Relaxed structures from a DFT study of atomic Cl adsorbed on bare bixbyite In2O3(111)

They can include metastable forms and reference structures, such as a clean host or a free molecule. Learned potentials proposed many of the starting structures, and made any amorphous part.

A slab (ClIn48O72, net moment 1 μB), relaxed in r2SCAN+rVV10 with the first 40 atoms held:
121
Lattice="14.3236 0 0 -7.1618 12.4046 0 0 0 25" pbc="T T F"
O -0.072 6.263 5
O 1.769 9.211 5
O -1.705 9.331 5
O 3.417 6.011 5.369
O -3.668 6.436 5.37
O 0.243 12.359 5.369
O 10.505 0.03 5.508
O 8.788 2.981 5.468
O 1.933 3.287 5.507
O 5.347 3.3 5.468
O 7.343 6.12 5.468
O 9.039 9.083 5.508
In -0.003 8.268 5.784
In 6.966 1.944 5.857
In 9.152 5.06 5.857
In 5.36 5.396 5.857
In -1.804 5.543 5.966
In 3.259 8.071 5.965
In -1.462 11.191 5.966
In 10.611 2.016 6.104
In 3.6 2.203 6.105
In 1.517 5.307 6.093
In 7.268 8.181 6.105
In -3.327 8.433 6.094
In 1.802 11.065 6.093
In 0.326 2.225 6.333
In -5.4 11.005 6.333
In 5.066 11.575 6.333
O 1.904 0.682 6.372
O 12.775 1.308 6.37
O 6.798 10.41 6.373
O 5.116 0.781 6.595
O 11.085 4.04 6.595
O 5.277 7.579 6.595
O -0.346 4.232 6.854
O 3.665 9.989 6.854
O -3.326 10.585 6.854
O 1.596 7.308 7.069
O -1.633 7.364 7.07
O 0.03 10.133 7.069
O 7.205 2.216 7.949
O 8.806 5.173 7.946
O 5.45 5.052 7.954
O 10.524 1.819 8.231
O 3.474 2.386 8.232
O 7.488 8.208 8.232
O 1.977 11.644 8.345
O 1.925 4.868 8.379
O -3.922 8.292 8.359
O 0.283 1.969 8.481
O -5.602 11.14 8.472
O 5.285 11.677 8.47
In 5.6 7.114 8.741
In 2.053 0.832 8.803
In 5.359 1.279 8.776
In 10.531 3.987 8.755
In 6.853 10.217 8.803
In 12.558 1.331 8.889
In -0.006 4.124 8.984
In 7.157 4.15 8.967
In -3.581 10.332 8.966
In 3.57 10.352 8.971
In 8.69 1.159 9.137
In 1.739 6.924 9.126
In -2.049 7.442 9.115
In 0.302 10.463 9.128
In 3.789 4.28 9.191
In 8.974 6.976 9.184
O -0.312 6.273 9.482
O 1.922 9.004 9.499
O -1.591 9.526 9.451
O 12.384 3.353 9.633
O 5.186 9.025 9.553
O -3.263 12.375 9.572
O 6.826 0.066 9.737
O 10.861 5.876 9.709
O 3.805 6.454 9.713
O 5.508 3.127 9.982
O 8.862 3.282 9.963
O 7.097 6.086 9.983
O 1.655 0.94 10.855
O 7.094 10.563 10.88
O 12.642 0.864 10.983
O 0.333 4.036 11.105
O -3.842 10.098 11.087
O 3.58 10.697 11.11
O 9.054 0.788 11.181
O 9.203 7.5 11.338
O 3.237 4.231 11.353
O 0.342 10.227 11.436
In -0.327 6.05 11.619
O 1.544 6.979 11.587
O -1.913 7.588 11.567
In -1.763 9.673 11.59
In 2.096 9.147 11.664
In 5.36 9.512 11.744
In 10.725 6.077 11.84
In 3.694 6.248 11.841
In -3.784 12.255 11.84
In 7.186 0.033 11.945
In -1.552 2.957 11.895
In 1.812 2.753 11.984
In 8.63 9.494 11.966
In 0.075 0.048 12.072
In 10.858 0.201 12.112
In 8.941 2.9 12.058
In 5.193 3.198 12.087
In 7.357 6.321 12.082
O -1.936 4.989 12.448
O 3.82 8.234 12.433
O -1.843 11.587 12.421
O 6.993 2.149 12.466
O 8.978 4.992 12.48
O 5.532 5.294 12.468
O 3.666 1.842 12.578
O 10.873 2.284 12.612
O 6.924 8.325 12.561
O 0.07 2.003 12.934
O -5.454 11.366 12.912
O 5.429 11.464 12.938
Cl 1.899 11.681 13.802

A slab (ClIn48O72, net moment 1 μB), relaxed in r2SCAN+rVV10 with the first 40 atoms held:
121
Lattice="14.3236 0 0 -7.1618 12.4046 0 0 0 25" pbc="T T F"
O -0.072 6.263 5
O 1.769 9.211 5
O -1.705 9.331 5
O 3.417 6.011 5.369
O -3.668 6.436 5.37
O 0.243 12.359 5.369
O 10.505 0.03 5.508
O 8.788 2.981 5.468
O 1.933 3.287 5.507
O 5.347 3.3 5.468
O 7.343 6.12 5.468
O 9.039 9.083 5.508
In -0.003 8.268 5.784
In 6.966 1.944 5.857
In 9.152 5.06 5.857
In 5.36 5.396 5.857
In -1.804 5.543 5.966
In 3.259 8.071 5.965
In -1.462 11.191 5.966
In 10.611 2.016 6.104
In 3.6 2.203 6.105
In 1.517 5.307 6.093
In 7.268 8.181 6.105
In -3.327 8.433 6.094
In 1.802 11.065 6.093
In 0.326 2.225 6.333
In -5.4 11.005 6.333
In 5.066 11.575 6.333
O 1.904 0.682 6.372
O 12.775 1.308 6.37
O 6.798 10.41 6.373
O 5.116 0.781 6.595
O 11.085 4.04 6.595
O 5.277 7.579 6.595
O -0.346 4.232 6.854
O 3.665 9.989 6.854
O -3.326 10.585 6.854
O 1.596 7.308 7.069
O -1.633 7.364 7.07
O 0.03 10.133 7.069
O 7.237 2.188 7.947
O 5.475 5.053 7.949
O 8.809 5.155 7.953
O 10.523 1.812 8.231
O 3.472 2.377 8.231
O 7.488 8.198 8.232
O 1.93 4.865 8.347
O -3.911 8.3 8.379
O 1.978 11.651 8.359
O 0.305 1.984 8.47
O -5.6 11.17 8.481
O 5.284 11.682 8.472
In 10.519 3.993 8.74
In 5.347 1.287 8.755
In 12.58 1.358 8.803
In 5.586 7.12 8.776
In 6.853 10.207 8.803
In 2.033 0.858 8.889
In 0.016 4.131 8.972
In 7.174 4.128 8.967
In -3.589 10.344 8.983
In 3.574 10.335 8.966
In 3.818 4.295 9.139
In 1.745 6.907 9.128
In -2.038 7.432 9.127
In 0.305 10.454 9.114
In 8.714 1.141 9.184
In 8.971 6.979 9.191
O -0.328 6.233 9.5
O 1.88 9.015 9.451
O -1.575 9.534 9.482
O -1.943 3.399 9.553
O 5.184 9.039 9.571
O -3.288 12.402 9.631
O 6.818 0.056 9.709
O 10.845 5.878 9.713
O 3.802 6.456 9.737
O 5.57 3.084 9.964
O 8.881 3.211 9.983
O 7.113 6.067 9.982
O 12.759 0.978 10.88
O 7.145 10.499 10.855
O 1.588 1.02 10.98
O 0.306 3.948 11.111
O -3.836 10.094 11.105
O 3.502 10.678 11.087
O 3.312 4.164 11.182
O 9.053 0.68 11.338
O 1.52 6.99 11.436
O 9.204 7.482 11.353
O -1.892 7.574 11.588
In 2.094 9.09 11.59
In -1.761 9.659 11.619
O 0.363 10.262 11.57
In -1.613 3.005 11.745
In -0.292 6.011 11.665
In 7.06 0.074 11.84
In 10.721 6.078 11.841
In 5.341 9.551 11.84
In 3.592 6.16 11.945
In -3.828 12.267 11.892
In 11.066 0.18 11.966
In 8.636 9.457 11.983
In 1.903 2.894 12.114
In 8.952 2.869 12.083
In 5.199 3.207 12.06
In 7.331 6.305 12.088
In 7.164 12.314 12.071
O -1.945 4.977 12.435
O 3.792 8.203 12.419
O -1.877 11.583 12.447
O 6.992 2.129 12.48
O 8.975 4.963 12.468
O 5.522 5.27 12.466
O 3.7 1.841 12.616
O 10.904 2.242 12.563
O 6.921 8.305 12.578
O 0.041 1.972 12.941
O -5.465 11.34 12.934
O 5.407 11.443 12.911
Cl 1.988 4.916 13.802
